Relaxed structures: P-3m1 SnS2(0001) on C2221 Y3TaO7(110)

4 cells of SnS2(0001) on 1 of Y3TaO7(110), with [1-100] along [1-10]; the film is strained by +1.3% and +1.2% in the plane and −1.0% along its normal. The learned potential PET-MAD placed the film on the substrate, for up to three pairs of terminations. DFT then relaxed up to 6 Å on each side of the interface, with the rest of the substrate held and the rest of the film rigid, and the same atoms of each slab alone.

The interface (42 O, 32 S, 16 Sn, 6 Ta and 18 Y atoms), relaxed in r2SCAN+rVV10:
114
Lattice="6.424 0 0 0 7.4245 0 0 0 53.76" pbc="T T F"
O 3.732 2.911 6.686
O 6.212 7.154 7.845
O 6.274 3.998 7.859
O 3.835 5.577 7.954
O 2.575 0.383 8.124
Ta 4.356 3.655 8.157
Y 0.972 1.955 8.294
Y 1.386 5.593 8.297
Ta 4.405 7.366 8.482
O 5.034 1.823 8.828
O 2.386 3.604 8.906
O 4.414 7.16 10.326
O 1.075 1.746 10.423
O 4.543 3.871 10.36
O 1.115 5.653 10.479
Y 5.363 1.853 11.146
Y 2.407 3.727 11.147
Y 2.109 0 11.601
Y 5.491 5.468 11.555
O 3.306 1.867 12.172
O 3.402 5.568 12.226
O 6.317 0.188 12.431
O 6.19 3.405 12.527
O 1.991 7.236 13.925
O 5.908 5.568 14.01
O 1.942 4.02 14.075
Ta 0.054 0 14.425
Y 3.046 1.91 14.416
Ta 0.062 3.712 14.413
Y 3.494 5.622 14.421
O 4.599 0.308 14.762
O 0.632 1.856 14.827
O 4.549 3.524 14.913
O 0.35 7.117 16.311
O 0.224 3.9 16.407
O 3.138 1.856 16.611
O 3.221 5.568 16.67
Y 1.034 1.802 17.243
Y 4.434 3.712 17.295
Y 4.208 0 17.613
Y 1.185 5.515 17.665
O 5.422 1.856 18.238
O 5.505 5.568 18.296
O 1.995 0.188 18.501
O 1.869 3.405 18.597
O 4.081 3.965 20.043
O 4.087 7.226 19.999
O 1.6 5.565 20.083
Ta 2.144 0.007 20.46
Y 5.144 1.916 20.516
Ta 2.215 3.708 20.48
Y 5.583 5.58 20.496
O 2.718 1.839 20.869
O 0.291 3.488 20.949
O 0.258 0.275 20.957
O 2.49 7.102 22.332
O 2.46 3.87 22.486
O 5.119 2.088 22.711
O 5.238 5.426 22.672
Y 0.272 3.697 23.272
Y 3.119 1.586 23.363
Y 6.296 7.4 23.545
Y 3.218 5.636 23.717
O 1.092 1.777 24.062
O 1.076 5.603 24.264
O 4.258 0.017 24.424
S 3.228 1.905 26.556
S 6.415 3.705 26.565
S 3.247 5.514 26.62
S 0.02 7.421 26.596
Sn 2.147 0.012 27.996
Sn 5.37 1.865 28.011
Sn 5.387 5.551 28.044
Sn 2.163 3.689 28.057
S 4.273 0.004 29.444
S 1.094 1.842 29.478
S 4.318 3.701 29.5
S 1.103 5.567 29.47
S 3.234 1.85 32.487
S 0.022 3.706 32.487
S 3.234 5.562 32.487
S 0.022 7.418 32.487
Sn 5.378 1.85 33.935
Sn 2.166 3.706 33.935
Sn 5.378 5.562 33.935
Sn 2.166 7.418 33.935
S 1.097 1.85 35.382
S 4.309 3.706 35.382
S 1.097 5.562 35.382
S 4.309 7.418 35.382
S 3.234 1.85 38.357
S 0.022 3.706 38.357
S 3.234 5.562 38.357
S 0.022 7.418 38.357
Sn 5.378 1.85 39.804
Sn 2.166 3.706 39.804
Sn 5.378 5.562 39.804
Sn 2.166 7.418 39.804
S 1.097 1.85 41.252
S 4.309 3.706 41.252
S 1.097 5.562 41.252
S 4.309 7.418 41.252
S 3.239 1.855 44.226
S 0.027 3.711 44.226
S 3.239 5.567 44.226
S 0.027 7.423 44.226
Sn 2.168 0 45.673
Sn 5.38 1.856 45.673
Sn 2.168 3.712 45.673
Sn 5.38 5.568 45.673
S 4.311 0 47.121
S 1.099 1.856 47.121
S 4.311 3.712 47.121
S 1.099 5.568 47.121

The strained slab of P-3m1 SnS2(0001) alone (32 S and 16 Sn atoms), relaxed in r2SCAN+rVV10:
48
Lattice="6.424 0 0 0 7.4245 0 0 0 33.6" pbc="T T F"
S 3.219 1.837 6.549
S 0.009 3.693 6.546
S 3.219 5.548 6.548
S 0.009 7.405 6.549
Sn 5.363 1.837 7.996
Sn 2.151 3.692 7.997
Sn 5.363 5.549 7.995
Sn 2.152 7.406 7.996
S 1.08 1.835 9.444
S 4.292 3.692 9.444
S 1.079 5.548 9.444
S 4.291 7.403 9.444
S 3.222 1.831 12.42
S 0.009 3.687 12.42
S 3.222 5.543 12.42
S 0.009 7.399 12.42
Sn 5.365 1.831 13.868
Sn 2.153 3.687 13.868
Sn 5.365 5.543 13.868
Sn 2.153 7.399 13.868
S 1.084 1.831 15.315
S 4.296 3.687 15.315
S 1.084 5.543 15.315
S 4.296 7.399 15.315
S 3.222 1.831 18.29
S 0.009 3.687 18.29
S 3.222 5.543 18.29
S 0.009 7.399 18.29
Sn 5.365 1.831 19.737
Sn 2.153 3.687 19.737
Sn 5.365 5.543 19.737
Sn 2.153 7.399 19.737
S 1.084 1.831 21.185
S 4.296 3.687 21.185
S 1.084 5.543 21.185
S 4.296 7.399 21.185
S 3.226 1.836 24.159
S 0.014 3.692 24.159
S 3.226 5.548 24.159
S 0.014 7.404 24.159
Sn 5.367 1.837 25.606
Sn 2.155 3.693 25.606
Sn 5.367 5.549 25.606
Sn 2.155 7.405 25.606
S 1.086 1.837 27.054
S 4.298 3.693 27.054
S 1.086 5.549 27.054
S 4.298 7.405 27.054

The interface (42 O, 32 S, 16 Sn, 6 Ta and 18 Y atoms), relaxed in r2SCAN+rVV10:
114
Lattice="6.424 0 0 0 7.4245 0 0 0 53.76" pbc="T T F"
O 2.3 3.737 6.98
O 5.466 1.874 7.128
O 5.433 5.501 7.336
Y 3.35 1.954 7.688
Y 0.265 3.684 7.834
Y 3.425 5.281 8.097
Y 6.245 7.416 8.176
O 1.305 1.722 8.748
O 1.406 5.785 8.717
O 4.07 0.171 8.955
O 4.047 3.376 9.111
O 6.279 3.981 10.494
O 6.242 7.205 10.49
O 3.817 5.548 10.565
Y 0.97 1.871 10.932
Y 1.382 5.624 10.916
Ta 4.402 3.713 10.984
Ta 4.317 7.417 10.959
O 2.455 0.242 11.405
O 4.941 1.852 11.37
O 2.455 3.516 11.453
O 4.671 7.117 12.844
O 4.545 3.9 12.94
O 1.036 1.856 13.144
O 1.118 5.568 13.203
Y 5.355 1.802 13.775
Y 2.332 3.712 13.828
Y 2.106 0 14.145
Y 5.507 5.515 14.197
O 3.32 1.856 14.77
O 3.402 5.568 14.829
O 6.317 0.188 15.033
O 6.19 3.405 15.129
O 1.991 7.236 16.527
O 5.908 5.568 16.613
O 1.942 4.02 16.678
Ta 0.054 0 17.028
Y 3.046 1.91 17.019
Ta 0.062 3.712 17.015
Y 3.494 5.622 17.024
O 4.599 0.308 17.365
O 0.632 1.856 17.43
O 4.549 3.524 17.516
O 0.35 7.117 18.914
O 0.224 3.9 19.01
O 3.144 1.83 19.203
O 3.229 5.576 19.261
Y 4.436 3.709 19.849
Y 1.049 1.761 19.867
Y 4.187 0.011 20.243
Y 1.175 5.541 20.277
O 5.448 1.943 20.931
O 5.465 5.471 20.989
O 2.013 0.145 21.084
O 2.118 3.426 21.11
O 4.188 7.357 22.469
O 1.483 5.522 22.562
Ta 2.131 3.657 22.955
Y 5.547 5.678 23.145
Y 5.146 1.9 23.154
O 3.998 4.056 23.211
Ta 2.198 7.362 23.159
O 0.309 0.291 23.537
O 2.686 1.849 23.465
O 0.316 3.439 23.538
O 2.924 6.478 24.564
S 5.147 2.368 26.287
S 1.936 4.239 26.296
S 5.205 6.108 26.282
S 1.902 0.655 26.387
Sn 4.074 4.26 27.696
Sn 0.876 6.139 27.733
Sn 4.067 0.576 27.766
Sn 0.893 2.418 27.837
S 6.179 0.521 29.226
S 3.077 2.453 29.24
S 6.207 4.27 29.18
S 3.025 6.111 29.164
S 1.951 0.538 32.211
S 5.163 2.394 32.211
S 1.951 4.25 32.211
S 5.163 6.106 32.211
Sn 4.094 0.539 33.659
Sn 0.882 2.395 33.659
Sn 4.094 4.251 33.659
Sn 0.882 6.107 33.659
S 6.238 0.538 35.106
S 3.026 2.395 35.106
S 6.238 4.251 35.106
S 3.026 6.107 35.106
S 1.951 0.538 38.081
S 5.163 2.394 38.081
S 1.951 4.25 38.081
S 5.163 6.106 38.081
Sn 4.094 0.539 39.528
Sn 0.882 2.395 39.528
Sn 4.094 4.251 39.528
Sn 0.882 6.107 39.528
S 6.238 0.538 40.976
S 3.026 2.395 40.976
S 6.238 4.251 40.976
S 3.026 6.107 40.976
S 1.956 0.543 43.95
S 5.168 2.399 43.95
S 1.956 4.255 43.95
S 5.168 6.112 43.95
Sn 4.096 0.544 45.397
Sn 0.884 2.401 45.397
Sn 4.096 4.257 45.397
Sn 0.884 6.113 45.397
S 6.239 0.544 46.845
S 3.027 2.401 46.845
S 6.239 4.257 46.845
S 3.027 6.113 46.845
